Relaxed structures: Pna21 MgSiN2(100) on P42/mnm SnO2(110)

2 cells of MgSiN2(100) on 3 of SnO2(110), with [010] along [1-10]; the film is strained by +4.3% and −3.4% in the plane and −1.3% along its normal. The learned potential PET-MAD placed the film on the substrate, for up to three pairs of terminations. DFT then relaxed up to 6 Å on each side of the interface, with the rest of the substrate held and the rest of the film rigid, and the same atoms of each slab alone.

The interface (28 Mg, 56 N, 72 O, 28 Si and 36 Sn atoms), relaxed in r2SCAN+rVV10:
220
Lattice="0 6.7203 0 -9.6145 0 0 0 0 50.4" pbc="T T F"
O -6.411 0 6.598
O -3.206 0 6.598
O -0.001 0 6.598
O -8.012 2.111 7.771
O -4.807 2.111 7.771
O -1.602 2.111 7.771
O -8.013 4.6 7.768
O -4.808 4.6 7.768
O -1.603 4.6 7.768
Sn -8.012 6.716 7.763
Sn -4.808 6.716 7.763
Sn -1.603 6.716 7.763
Sn -6.411 3.356 8.033
Sn -3.206 3.356 8.033
Sn -0.001 3.356 8.033
O -9.613 6.716 9.21
O -6.408 6.716 9.21
O -3.203 6.716 9.21
O -6.41 3.359 10.026
O -3.205 3.359 10.026
O -0.001 3.359 10.026
O -8.012 1.313 11.304
O -4.807 1.313 11.304
O -1.602 1.313 11.304
Sn -8.012 3.358 11.346
Sn -4.808 3.358 11.346
Sn -1.603 3.358 11.346
O -8.012 5.403 11.305
O -4.807 5.403 11.305
O -1.603 5.403 11.305
Sn -6.41 6.718 11.257
Sn -3.205 6.718 11.257
Sn 0 6.718 11.257
O -6.41 3.36 12.603
O -3.205 3.36 12.603
O 0 3.36 12.603
O -6.41 0 13.351
O -3.205 0 13.351
O 0 0 13.351
Sn -8.012 0 14.657
Sn -4.807 0 14.657
Sn -1.602 0 14.657
O -8.012 2.054 14.657
O -4.807 2.054 14.657
O -1.602 2.054 14.657
Sn -6.41 3.36 14.657
Sn -3.205 3.36 14.657
Sn 0 3.36 14.657
O -8.012 4.666 14.657
O -4.807 4.666 14.657
O -1.602 4.666 14.657
O -6.41 0 15.963
O -3.205 0 15.963
O 0 0 15.963
O -6.41 3.36 16.711
O -3.205 3.36 16.711
O 0 3.36 16.711
Sn -6.41 0 18.017
Sn -3.205 0 18.017
Sn 0 0 18.017
O -8.012 1.306 18.017
O -4.807 1.306 18.017
O -1.602 1.306 18.017
Sn -8.012 3.36 18.017
Sn -4.807 3.36 18.017
Sn -1.602 3.36 18.017
O -8.012 5.414 18.017
O -4.807 5.414 18.017
O -1.602 5.414 18.017
O -6.41 3.36 19.323
O -3.205 3.36 19.323
O 0 3.36 19.323
O -6.41 0 20.071
O -3.205 0 20.071
O 0 0 20.071
Sn -3.214 3.364 21.326
O -4.818 4.667 21.338
Sn -8.044 6.717 21.35
Sn -4.774 6.717 21.348
O -4.81 2.049 21.373
O -8.009 2.056 21.392
O -1.608 2.05 21.409
Sn -9.61 3.359 21.359
Sn -6.41 3.363 21.365
O -8.012 4.664 21.366
O -1.597 4.664 21.373
Sn -1.603 6.715 21.489
O -6.398 6.712 22.591
O -9.586 0.006 22.762
O -3.243 6.641 22.8
O -3.259 3.429 23.33
O -9.609 3.415 23.408
O -6.401 3.404 23.426
Sn -6.425 0.127 24.532
Sn -1.666 3.408 24.598
O -4.797 1.333 24.739
O -7.981 1.38 24.658
Sn -8.036 3.41 24.73
Sn -4.792 3.405 24.704
O -7.927 5.435 24.701
O -1.628 1.328 24.805
O -1.502 5.493 24.927
Sn -9.53 0.057 24.962
Sn -3.208 6.702 25.013
O -5.042 5.498 25.084
O -3.188 3.734 25.849
O -6.388 3.189 25.996
O -0.189 3.295 25.97
N -8.934 6.545 27.054
N -3.423 6.45 27.142
Mg -5.473 6.059 27.406
Si -5.894 2.74 27.579
Si -0.614 2.876 27.613
Mg -1.267 6.222 27.559
N -4.258 2.53 27.806
N -6.473 1.099 27.86
Mg -3.293 4.299 27.908
N -1.591 1.537 28.006
Si -8.194 1.037 28.106
Si -3.285 1.206 28.132
N -8.633 2.671 28.061
Mg -8.264 4.687 28.143
N -6.202 4.313 28.309
N -1.248 4.315 28.306
N -8.506 0.757 29.813
N -3.671 0.846 29.807
Mg -5.775 1.065 29.913
Mg -0.977 1.135 29.996
Si -5.673 4.463 29.98
Si -0.871 4.471 30.022
N -3.954 4.68 30.01
N -8.783 4.665 30.164
Mg -8.192 2.739 30.602
N -6.351 5.916 30.606
N -1.563 5.948 30.568
Mg -3.425 2.775 30.698
Si -8.069 6.098 30.739
Si -3.277 6.119 30.688
N -6.066 2.974 30.85
N -1.307 3.007 30.887
N -8.48 6.343 32.399
N -3.673 6.343 32.399
Mg -5.771 6.116 32.536
Mg -0.964 6.116 32.536
Si -5.678 2.769 32.574
Si -0.871 2.769 32.574
N -8.774 2.553 32.708
N -3.967 2.553 32.708
N -6.371 1.296 33.164
N -1.563 1.296 33.164
Si -8.08 1.08 33.299
Si -3.273 1.08 33.299
Mg -8.177 4.455 33.336
Mg -3.37 4.455 33.336
N -6.077 4.228 33.472
N -1.27 4.228 33.472
N -8.48 0.868 34.996
N -3.673 0.868 34.996
Mg -5.771 1.094 35.132
Mg -0.964 1.094 35.132
Si -5.677 4.441 35.17
Si -0.87 4.441 35.17
N -8.775 4.658 35.304
N -3.967 4.658 35.304
N -6.37 5.914 35.761
N -1.562 5.914 35.761
Mg -8.176 2.756 35.932
Mg -3.368 2.756 35.932
Si -8.08 6.13 35.895
Si -3.273 6.13 35.895
N -6.076 2.982 36.069
N -1.269 2.982 36.069
N -8.48 6.343 37.592
N -3.673 6.343 37.592
Mg -5.771 6.116 37.729
Mg -0.964 6.116 37.729
Si -5.678 2.769 37.767
Si -0.871 2.769 37.767
N -8.774 2.553 37.901
N -3.967 2.553 37.901
N -6.371 1.296 38.357
N -1.563 1.296 38.357
Si -8.08 1.08 38.492
Si -3.273 1.08 38.492
Mg -8.177 4.455 38.529
Mg -3.37 4.455 38.529
N -6.077 4.228 38.665
N -1.27 4.228 38.665
N -8.482 0.857 40.201
N -3.674 0.857 40.201
Mg -5.775 1.089 40.34
Mg -0.968 1.089 40.34
Si -5.687 4.433 40.364
Si -0.879 4.433 40.364
N -8.779 4.665 40.48
N -3.972 4.665 40.48
Mg -8.185 2.793 41.041
Mg -3.378 2.793 41.041
N -6.363 5.911 40.954
N -1.556 5.911 40.954
Si -8.064 6.104 41.066
Si -3.257 6.104 41.066
N -6.066 2.964 41.228
N -1.258 2.964 41.228
N -8.491 6.318 42.808
N -3.684 6.318 42.808
Si -5.708 2.848 42.995
Si -0.901 2.848 42.995
Mg -5.767 6.064 42.998
Mg -0.96 6.064 42.998
N -8.778 2.566 43.052
N -3.971 2.566 43.052
Si -7.967 1.139 43.282
Si -3.16 1.139 43.282
N -6.346 1.281 43.476
N -1.539 1.281 43.476
N -6.069 4.261 43.828
N -1.261 4.261 43.828
Mg -8.125 4.391 43.789
Mg -3.317 4.391 43.789

The strained slab of Pna21 MgSiN2(100) alone (28 Mg, 56 N and 28 Si atoms), relaxed in r2SCAN+rVV10:
112
Lattice="0 6.7203 0 -9.6145 0 0 0 0 30.24" pbc="T T F"
N -8.472 6.302 6.822
N -3.664 6.302 6.822
Mg -5.72 6.168 6.853
Mg -0.913 6.168 6.853
N -8.743 2.564 7.178
N -3.935 2.564 7.178
Si -5.555 2.705 7.371
Si -0.748 2.705 7.371
N -6.37 1.277 7.59
N -1.563 1.277 7.59
Mg -8.165 4.5 7.644
Mg -3.358 4.5 7.644
Si -8.105 0.997 7.651
Si -3.298 0.997 7.651
N -6.086 4.245 7.843
N -1.278 4.245 7.843
N -8.466 0.882 9.417
N -3.659 0.882 9.417
Mg -5.77 1.047 9.597
Mg -0.963 1.047 9.597
Si -5.656 4.462 9.581
Si -0.849 4.462 9.581
N -8.76 4.657 9.69
N -3.952 4.657 9.69
N -6.366 5.903 10.171
N -1.559 5.903 10.171
Mg -8.177 2.757 10.304
Mg -3.369 2.757 10.304
Si -8.082 6.134 10.281
Si -3.275 6.134 10.281
N -6.071 2.986 10.448
N -1.264 2.986 10.448
N -8.474 6.34 11.985
N -3.667 6.34 11.985
Mg -5.766 6.113 12.122
Mg -0.958 6.113 12.122
Si -5.672 2.766 12.16
Si -0.865 2.766 12.16
N -8.769 2.55 12.294
N -3.962 2.55 12.294
N -6.365 1.294 12.75
N -1.558 1.294 12.75
Si -8.075 1.078 12.885
Si -3.268 1.078 12.885
Mg -8.171 4.452 12.922
Mg -3.364 4.452 12.922
N -6.071 4.226 13.058
N -1.264 4.226 13.058
N -8.475 0.866 14.582
N -3.668 0.866 14.582
Mg -5.766 1.091 14.719
Mg -0.959 1.091 14.719
Si -5.671 4.439 14.756
Si -0.864 4.439 14.756
N -8.769 4.655 14.89
N -3.962 4.655 14.89
N -6.364 5.911 15.348
N -1.557 5.911 15.348
Mg -8.17 2.753 15.518
Mg -3.363 2.753 15.518
Si -8.074 6.127 15.481
Si -3.267 6.127 15.481
N -6.07 2.979 15.655
N -1.263 2.979 15.655
N -8.474 6.34 17.178
N -3.667 6.34 17.178
Mg -5.766 6.113 17.315
Mg -0.958 6.113 17.315
Si -5.672 2.766 17.353
Si -0.865 2.766 17.353
N -8.769 2.55 17.487
N -3.962 2.55 17.487
N -6.365 1.294 17.943
N -1.558 1.294 17.943
Si -8.075 1.078 18.078
Si -3.268 1.078 18.078
Mg -8.171 4.452 18.115
Mg -3.364 4.452 18.115
N -6.071 4.226 18.252
N -1.264 4.226 18.252
N -8.476 0.854 19.787
N -3.669 0.854 19.787
Mg -5.769 1.086 19.926
Mg -0.962 1.086 19.926
Si -5.681 4.431 19.95
Si -0.874 4.431 19.95
N -8.774 4.662 20.066
N -3.966 4.662 20.066
N -6.357 5.908 20.54
N -1.55 5.908 20.54
Mg -8.179 2.79 20.627
Mg -3.372 2.79 20.627
Si -8.058 6.101 20.652
Si -3.251 6.101 20.652
N -6.06 2.962 20.815
N -1.253 2.962 20.815
N -8.485 6.315 22.394
N -3.678 6.315 22.394
N -8.773 2.564 22.638
N -3.966 2.564 22.638
Si -5.703 2.845 22.581
Si -0.895 2.845 22.581
Mg -5.761 6.061 22.584
Mg -0.954 6.061 22.584
Si -7.962 1.137 22.868
Si -3.154 1.137 22.868
N -6.34 1.279 23.062
N -1.533 1.279 23.062
N -6.063 4.259 23.414
N -1.256 4.259 23.414
Mg -8.119 4.388 23.375
Mg -3.312 4.388 23.375
